Relaxed point defects in YAu2 (I4/mmm)

Each is one defect in a periodic cell, named by the atoms that it adds and removes. Nearby atoms may have rearranged, and its site needn't be the most stable one. Unless it was free, the lattice is the bulk crystal's, which may come from another functional.

One Y vacancy (Au32Y15), relaxed in r2SCAN:
47
Lattice="7.4543 7.4543 0 0 -7.4543 9.014 14.9085 -14.9085 18.028" pbc="T T T"
Y 3.727 3.727 0
Au 3.741 0 3.017
Au 7.454 3.713 3.017
Y 1.855 -1.855 4.476
Y 5.599 -1.855 4.538
Y 9.309 1.855 4.538
Au 3.727 -3.727 5.997
Au 7.454 0 6.092
Au 5.598 -5.598 7.523
Au 1.806 -5.648 7.557
Au 5.648 -1.806 7.557
Au 9.26 -1.806 7.557
Y 3.68 -7.454 9.014
Y 7.454 -7.454 9.014
Y 7.454 -3.68 9.014
Y 11.181 -3.727 9.014
Au 5.598 -5.598 10.505
Au 9.31 -5.598 10.505
Au 13.053 -1.856 10.505
Au 9.26 -1.806 10.471
Au 7.454 -7.454 12.044
Au 11.168 -7.454 12.031
Au 11.181 -3.727 12.031
Au 14.909 -3.713 12.031
Y 13.054 -5.599 13.49
Y 9.309 -9.309 13.552
Au 7.454 -11.195 15.011
Au 11.181 -11.181 15.011
Au 11.195 -7.454 15.011
Au 14.909 -7.454 14.998
Au 9.31 -13.053 16.537
Au 13.053 -9.31 16.537
Au 16.764 -9.31 16.537
Au 13.103 -13.103 16.571
Y 11.228 -14.909 18.028
Y 14.909 -11.228 18.028
Au 13.103 -13.103 19.485
Au 16.714 -13.103 19.485
Au 16.764 -9.31 19.519
Au 20.557 -9.26 19.485
Au 14.909 -14.909 20.949
Au 18.636 -11.181 21.045
Y 13.054 -16.764 22.504
Y 16.764 -13.054 22.504
Y 20.508 -13.054 22.566
Au 14.909 -18.622 24.025
Au 18.622 -14.909 24.025

One Au vacancy (Au31Y16), relaxed in r2SCAN:
47
Lattice="7.4543 7.4543 0 0 -7.4543 9.014 14.9085 -14.9085 18.028" pbc="T T T"
Au 3.686 0 3.011
Au 7.454 3.769 3.011
Y 5.591 -1.863 4.51
Y 9.318 1.863 4.51
Au 3.727 -3.727 5.984
Au 7.454 0 6.025
Au 1.842 -5.613 7.538
Au 5.59 -5.59 7.518
Au 5.613 -1.842 7.538
Au 9.296 -1.842 7.538
Y 3.727 -3.727 8.994
Y 7.454 -3.726 9.012
Y 11.18 0 9.012
Au 5.589 -5.589 10.5
Au 9.319 -5.589 10.5
Au 9.347 -1.893 10.506
Au 13.044 -1.865 10.5
Au 7.454 -7.454 12.04
Au 11.223 -7.454 12.025
Au 14.909 -3.769 12.025
Au 11.181 -3.727 12.038
Y 9.318 -9.318 13.524
Y 13.056 -5.601 13.514
Au 14.909 -7.454 14.893
Au 7.454 -11.186 15.005
Au 11.181 -11.181 14.998
Au 11.186 -7.454 15.005
Au 9.319 -13.044 16.532
Au 13.044 -9.319 16.532
Au 16.773 -9.319 16.532
Au 13.067 -13.067 16.552
Y 11.181 -11.181 18.008
Y 14.909 -11.183 18.026
Y 14.909 -7.454 18.026
Y 18.637 -7.454 18.026
Y 14.909 -14.909 18.146
Au 13.016 -13.016 19.52
Au 16.801 -13.016 19.52
Au 16.774 -9.319 19.514
Au 20.47 -9.347 19.52
Au 18.636 -11.181 21.052
Y 13.056 -16.762 22.528
Y 16.762 -16.762 22.528
Y 16.762 -13.056 22.528
Y 20.5 -13.045 22.538
Au 14.909 -18.631 24.019
Au 18.631 -14.909 24.019
